Relaxed structures from a DFT study of gaseous TeH(NMe2); name: (dimethylamido)hydridotellurium

They can include metastable forms and fragments. An ion may have rearranged or come apart. Learned potentials proposed many of the starting structures.

The neutral form of TeH(NMe2) (2 C, 7 H, 1 N and 1 Te atoms, singlet), relaxed in ωB97X-D3(BJ):
11
pbc="F F F"
Te 1.218 1.884 0.026
H 2.046 1.045 -1.156
C 0.375 -0.752 0.98
N -0.156 0.474 0.401
C -1.064 0.201 -0.704
H 1.011 -0.517 1.835
H 0.965 -1.341 0.259
H -0.457 -1.375 1.326
H -1.886 -0.427 -0.345
H -1.48 1.134 -1.084
H -0.572 -0.326 -1.538

The cation of TeH(NMe2) (2 C, 7 H, 1 N and 1 Te atoms, charge +1, doublet), relaxed in ωB97X-D3(BJ):
11
pbc="F F F"
Te -0.954 -0.129 2.045
H 0.383 0.564 2.723
C 1.106 0.474 -0.1
N -0.21 -0.05 0.241
C -1.01 -0.57 -0.863
H 0.988 1.276 -0.835
H 1.614 0.861 0.78
H 1.704 -0.327 -0.544
H -1.971 -0.944 -0.508
H -0.466 -1.383 -1.35
H -1.183 0.229 -1.589

The anion of TeH(NMe2) (2 C, 7 H, 1 N and 1 Te atoms, charge -1, doublet), relaxed in ωB97X-D3(BJ):
11
pbc="F F F"
Te -1.492 2.795 0.796
H -1.243 1.999 2.231
C 1.376 -0.055 -0.196
N 0.61 -1.228 0.119
C -0.722 -1.117 -0.407
H 2.391 -0.142 0.2
H 1.426 0.108 -1.285
H 0.887 0.845 0.215
H -0.707 -0.97 -1.5
H -1.303 -2.012 -0.174
H -1.224 -0.224 0.003
